Relaxed structures from a DFT study of cyclo[C(CHC)CCCHCH] adsorbed on Rh(211)

They can include metastable forms and reference structures, such as a clean host or a free molecule. Learned potentials proposed many of the starting structures, and made any amorphous part.

A slab (C7H3Rh72), relaxed in rev-vdW-DF2 with the first 36 atoms held:
82
Lattice="10.4379 0 0 -2.0876 10.227 0 0 0 25" pbc="T T F"
Rh 9.394 0.852 6
Rh 7.307 2.557 6
Rh 5.219 4.261 6
Rh 3.131 5.966 6
Rh 1.044 7.67 6
Rh -1.044 9.375 6
Rh 3.479 0 6.778
Rh 1.392 1.704 6.778
Rh -0.696 3.409 6.778
Rh 7.654 5.114 6.778
Rh 5.567 6.818 6.778
Rh 3.479 8.523 6.778
Rh 5.915 0.852 7.556
Rh 3.827 2.557 7.556
Rh 1.74 4.261 7.556
Rh -0.348 5.966 7.556
Rh 8.002 7.67 7.556
Rh 5.915 9.375 7.556
Rh 0 0 8.334
Rh 8.35 1.704 8.334
Rh 6.263 3.409 8.334
Rh 4.175 5.114 8.334
Rh 2.088 6.818 8.334
Rh 0 8.523 8.334
Rh 2.436 0.852 9.112
Rh 0.348 2.557 9.112
Rh 8.698 4.261 9.112
Rh 6.611 5.966 9.112
Rh 4.523 7.67 9.112
Rh 2.436 9.375 9.112
Rh 6.959 0 9.89
Rh 4.871 1.704 9.89
Rh 2.783 3.409 9.89
Rh 0.696 5.114 9.89
Rh -1.392 6.818 9.89
Rh 6.959 8.523 9.89
Rh 9.387 0.835 10.642
Rh 7.307 2.534 10.607
Rh 5.196 4.255 10.633
Rh 1.049 7.68 10.636
Rh -1.044 9.375 10.634
Rh 3.121 5.963 10.659
Rh 1.358 1.698 11.438
Rh 9.735 3.391 11.403
Rh 7.642 5.105 11.392
Rh 5.541 6.791 11.428
Rh 3.46 8.507 11.406
Rh 1.372 10.211 11.415
Rh 5.911 0.85 12.186
Rh 3.8 2.542 12.194
Rh 1.732 4.255 12.192
Rh -0.328 5.975 12.155
Rh 8.006 7.668 12.166
Rh 5.907 9.367 12.188
Rh 6.233 3.448 12.928
Rh 8.326 1.681 12.979
Rh 2.087 6.809 13.049
Rh 0.001 8.515 13.034
Rh -2.078 10.184 12.993
Rh 4.129 5.099 13.226
Rh 2.414 0.817 13.716
Rh 8.688 4.347 13.726
Rh 4.475 7.724 13.729
Rh 2.418 9.384 13.712
Rh 6.569 5.979 13.836
Rh 0.246 2.459 13.938
Rh 2.633 3.296 14.449
Rh 0.658 5.076 14.416
Rh 9.014 6.805 14.406
Rh 6.934 8.47 14.415
Rh 4.87 1.756 14.492
C 5.507 4.431 14.543
Rh 4.901 10.178 14.547
C 7.932 2.875 14.776
C 8.974 1.904 14.994
C 6.73 2.566 15.588
C 5.572 3.454 15.631
C 8.408 0.915 15.937
C 7.075 1.346 16.317
H 9.006 0.22 16.529
H 4.996 3.59 16.555
H 6.525 0.967 17.18

A slab (C7H3Rh72), relaxed in rev-vdW-DF2 with the first 36 atoms held:
82
Lattice="10.4379 0 0 -2.0876 10.227 0 0 0 25" pbc="T T F"
Rh 9.394 0.852 6
Rh 7.307 2.557 6
Rh 5.219 4.261 6
Rh 3.131 5.966 6
Rh 1.044 7.67 6
Rh -1.044 9.375 6
Rh 3.479 0 6.778
Rh 1.392 1.704 6.778
Rh -0.696 3.409 6.778
Rh 7.654 5.114 6.778
Rh 5.567 6.818 6.778
Rh 3.479 8.523 6.778
Rh 5.915 0.852 7.556
Rh 3.827 2.557 7.556
Rh 1.74 4.261 7.556
Rh -0.348 5.966 7.556
Rh 8.002 7.67 7.556
Rh 5.915 9.375 7.556
Rh 0 0 8.334
Rh 8.35 1.704 8.334
Rh 6.263 3.409 8.334
Rh 4.175 5.114 8.334
Rh 2.088 6.818 8.334
Rh 0 8.523 8.334
Rh 2.436 0.852 9.112
Rh 0.348 2.557 9.112
Rh 8.698 4.261 9.112
Rh 6.611 5.966 9.112
Rh 4.523 7.67 9.112
Rh 2.436 9.375 9.112
Rh 6.959 0 9.89
Rh 4.871 1.704 9.89
Rh 2.783 3.409 9.89
Rh 0.696 5.114 9.89
Rh -1.392 6.818 9.89
Rh 6.959 8.523 9.89
Rh 9.408 0.828 10.624
Rh 7.301 2.556 10.621
Rh 5.198 4.267 10.625
Rh 3.135 5.97 10.639
Rh 1.044 7.667 10.649
Rh -1.05 9.362 10.661
Rh 1.378 1.684 11.428
Rh 9.735 3.401 11.404
Rh 7.651 5.114 11.421
Rh 5.566 6.786 11.441
Rh 3.469 8.493 11.41
Rh 1.376 10.2 11.409
Rh 5.889 0.839 12.169
Rh 3.82 2.555 12.174
Rh 1.733 4.271 12.17
Rh -0.364 5.96 12.186
Rh 7.991 7.673 12.219
Rh 5.912 9.35 12.179
Rh 8.299 1.642 12.873
Rh 6.212 3.392 12.922
Rh 4.134 5.135 13.019
Rh 2.074 6.817 13.033
Rh 0.008 0.01 13.094
Rh -0.005 8.518 13.053
Rh 2.506 0.832 13.726
Rh 4.526 7.647 13.727
Rh 2.432 9.364 13.715
Rh 0.487 2.542 13.829
Rh 8.694 4.158 13.905
Rh 6.569 5.888 13.893
Rh 2.819 3.401 14.419
Rh 0.69 5.091 14.423
Rh 9.048 6.778 14.434
Rh 4.935 1.762 14.476
Rh 6.926 8.535 14.501
Rh 4.785 10.151 14.497
C 6.831 4.062 14.71
C 9.672 1.218 14.798
C 8.669 2.272 14.753
C 7.539 1.947 15.628
C 6.462 2.944 15.62
C 9.176 0.205 15.765
C 7.855 0.68 16.256
H 7.78 9.905 16.437
H 5.86 3.145 16.517
H 7.388 0.295 17.164

A slab (C7H3Rh72), relaxed in rev-vdW-DF2 with the first 36 atoms held:
82
Lattice="10.4379 0 0 -2.0876 10.227 0 0 0 25" pbc="T T F"
Rh 9.394 0.852 6
Rh 7.307 2.557 6
Rh 5.219 4.261 6
Rh 3.131 5.966 6
Rh 1.044 7.67 6
Rh -1.044 9.375 6
Rh 3.479 0 6.778
Rh 1.392 1.704 6.778
Rh -0.696 3.409 6.778
Rh 7.654 5.114 6.778
Rh 5.567 6.818 6.778
Rh 3.479 8.523 6.778
Rh 5.915 0.852 7.556
Rh 3.827 2.557 7.556
Rh 1.74 4.261 7.556
Rh -0.348 5.966 7.556
Rh 8.002 7.67 7.556
Rh 5.915 9.375 7.556
Rh 0 0 8.334
Rh 8.35 1.704 8.334
Rh 6.263 3.409 8.334
Rh 4.175 5.114 8.334
Rh 2.088 6.818 8.334
Rh 0 8.523 8.334
Rh 2.436 0.852 9.112
Rh 0.348 2.557 9.112
Rh 8.698 4.261 9.112
Rh 6.611 5.966 9.112
Rh 4.523 7.67 9.112
Rh 2.436 9.375 9.112
Rh 6.959 0 9.89
Rh 4.871 1.704 9.89
Rh 2.783 3.409 9.89
Rh 0.696 5.114 9.89
Rh -1.392 6.818 9.89
Rh 6.959 8.523 9.89
Rh 9.383 0.85 10.65
Rh 7.302 2.547 10.648
Rh 5.219 4.258 10.641
Rh 3.125 5.953 10.644
Rh 1.034 7.655 10.633
Rh -1.065 9.377 10.643
Rh 1.379 1.698 11.403
Rh 9.733 3.378 11.421
Rh 7.646 5.08 11.41
Rh 5.545 6.799 11.395
Rh 3.443 8.497 11.429
Rh 1.385 10.2 11.423
Rh 5.895 0.819 12.191
Rh 3.832 2.555 12.173
Rh 1.727 4.249 12.203
Rh -0.352 5.945 12.171
Rh 7.975 7.658 12.166
Rh 5.911 9.379 12.17
Rh 0.007 8.523 12.94
Rh 8.325 1.713 13.015
Rh 6.269 3.417 13.027
Rh 4.169 5.112 13.009
Rh 2.093 6.827 13.055
Rh 8.319 10.179 13.065
Rh 8.716 4.23 13.733
Rh 6.569 5.936 13.697
Rh 4.559 7.648 13.696
Rh 2.531 0.881 13.779
Rh 0.328 2.53 13.859
Rh 2.521 9.358 14.029
Rh 4.922 1.749 14.426
Rh 2.824 3.447 14.432
Rh 8.961 6.772 14.415
Rh 6.909 8.438 14.438
Rh 4.938 10.208 14.425
Rh 0.709 5.139 14.482
C 0.718 0.736 14.699
C 0.05 7.996 14.908
C 1.238 7.12 14.969
C 0.342 9.271 15.579
C 1.662 0.272 15.685
C 2.248 7.874 15.721
H 3.156 7.444 16.149
C 1.717 9.16 16.073
H 1.897 0.928 16.531
H 2.159 9.849 16.795

A slab (C7H3Rh72), relaxed in rev-vdW-DF2 with the first 36 atoms held:
82
Lattice="10.4379 0 0 -2.0876 10.227 0 0 0 25" pbc="T T F"
Rh 9.394 0.852 6
Rh 7.307 2.557 6
Rh 5.219 4.261 6
Rh 3.131 5.966 6
Rh 1.044 7.67 6
Rh -1.044 9.375 6
Rh 3.479 0 6.778
Rh 1.392 1.704 6.778
Rh -0.696 3.409 6.778
Rh 7.654 5.114 6.778
Rh 5.567 6.818 6.778
Rh 3.479 8.523 6.778
Rh 5.915 0.852 7.556
Rh 3.827 2.557 7.556
Rh 1.74 4.261 7.556
Rh -0.348 5.966 7.556
Rh 8.002 7.67 7.556
Rh 5.915 9.375 7.556
Rh 0 0 8.334
Rh 8.35 1.704 8.334
Rh 6.263 3.409 8.334
Rh 4.175 5.114 8.334
Rh 2.088 6.818 8.334
Rh 0 8.523 8.334
Rh 2.436 0.852 9.112
Rh 0.348 2.557 9.112
Rh 8.698 4.261 9.112
Rh 6.611 5.966 9.112
Rh 4.523 7.67 9.112
Rh 2.436 9.375 9.112
Rh 6.959 0 9.89
Rh 4.871 1.704 9.89
Rh 2.783 3.409 9.89
Rh 0.696 5.114 9.89
Rh -1.392 6.818 9.89
Rh 6.959 8.523 9.89
Rh 9.386 0.846 10.649
Rh 7.306 2.546 10.65
Rh 5.226 4.241 10.643
Rh 3.118 5.953 10.633
Rh 1.033 7.661 10.644
Rh -1.047 9.375 10.641
Rh 1.36 1.69 11.41
Rh 9.714 3.394 11.421
Rh 7.651 5.1 11.403
Rh 5.542 6.806 11.422
Rh 3.462 8.482 11.429
Rh 1.377 10.201 11.395
Rh 5.92 0.849 12.17
Rh 3.821 2.527 12.166
Rh 1.72 4.252 12.171
Rh -0.357 5.951 12.203
Rh 8 7.675 12.173
Rh 5.887 9.349 12.191
Rh 4.175 5.121 12.94
Rh 0.007 0.007 13.027
Rh 8.364 1.682 13.015
Rh 0 8.517 13.009
Rh 6.223 3.368 13.065
Rh 2.095 6.826 13.054
Rh 2.415 0.805 13.697
Rh 0.314 2.568 13.734
Rh 2.406 9.405 13.696
Rh 6.62 6.064 13.778
Rh 8.676 4.236 13.859
Rh 4.491 7.751 14.027
Rh 6.928 0.061 14.425
Rh 4.799 1.639 14.438
Rh 2.756 3.315 14.416
Rh -1.362 6.865 14.433
Rh 6.993 8.582 14.426
Rh 0.719 5.132 14.483
C 6.841 4.259 14.7
C 3.649 5.056 14.907
C 2.553 6.044 14.969
C 4.841 5.597 15.576
C 6.198 5.091 15.685
C 3.091 7.186 15.719
C 4.458 6.923 16.068
H 2.49 7.991 16.145
H 6.793 5.456 16.53
H 5.047 7.493 16.789

A slab (C7H3Rh72), relaxed in rev-vdW-DF2 with the first 36 atoms held:
82
Lattice="10.4379 0 0 -2.0876 10.227 0 0 0 25" pbc="T T F"
Rh 9.394 0.852 6
Rh 7.307 2.557 6
Rh 5.219 4.261 6
Rh 3.131 5.966 6
Rh 1.044 7.67 6
Rh -1.044 9.375 6
Rh 3.479 0 6.778
Rh 1.392 1.704 6.778
Rh -0.696 3.409 6.778
Rh 7.654 5.114 6.778
Rh 5.567 6.818 6.778
Rh 3.479 8.523 6.778
Rh 5.915 0.852 7.556
Rh 3.827 2.557 7.556
Rh 1.74 4.261 7.556
Rh -0.348 5.966 7.556
Rh 8.002 7.67 7.556
Rh 5.915 9.375 7.556
Rh 0 0 8.334
Rh 8.35 1.704 8.334
Rh 6.263 3.409 8.334
Rh 4.175 5.114 8.334
Rh 2.088 6.818 8.334
Rh 0 8.523 8.334
Rh 2.436 0.852 9.112
Rh 0.348 2.557 9.112
Rh 8.698 4.261 9.112
Rh 6.611 5.966 9.112
Rh 4.523 7.67 9.112
Rh 2.436 9.375 9.112
Rh 6.959 0 9.89
Rh 4.871 1.704 9.89
Rh 2.783 3.409 9.89
Rh 0.696 5.114 9.89
Rh -1.392 6.818 9.89
Rh 6.959 8.523 9.89
Rh 7.302 2.536 10.643
Rh 5.207 4.247 10.634
Rh 3.114 5.956 10.649
Rh 1.02 7.662 10.645
Rh -1.052 9.372 10.647
Rh 9.395 0.842 10.651
Rh 1.388 1.693 11.4
Rh 9.73 3.385 11.402
Rh 7.633 5.093 11.399
Rh 5.543 6.795 11.422
Rh 3.453 8.508 11.398
Rh 1.377 10.208 11.4
Rh 5.93 0.837 12.212
Rh 3.839 2.55 12.189
Rh 1.754 4.258 12.193
Rh -0.35 5.961 12.179
Rh 7.979 7.662 12.181
Rh 5.932 9.382 12.184
Rh 6.315 3.374 12.937
Rh 0.01 0.011 13.029
Rh 8.357 1.673 13.034
Rh 2.046 6.813 13.01
Rh -0.016 8.531 13.049
Rh 4.178 5.115 13.055
Rh 2.434 0.85 13.704
Rh 0.342 2.551 13.7
Rh 8.712 4.233 13.698
Rh 4.422 7.657 13.688
Rh 2.386 9.396 13.683
Rh 6.621 5.856 13.8
Rh 0.655 5.079 14.424
Rh 9.01 6.75 14.417
Rh 4.959 1.82 14.5
Rh 2.746 3.378 14.506
Rh 7.03 8.445 14.497
Rh 4.824 10.183 14.535
C 5.116 5.056 14.953
C 4.725 3.666 15.334
C 5.292 8.38 15.36
C 4.461 5.962 15.948
C 4.418 7.404 15.946
C 3.803 3.792 16.455
H 3.604 7.821 16.555
C 3.659 5.173 16.786
H 3.494 2.978 17.112
H 3.027 5.558 17.587
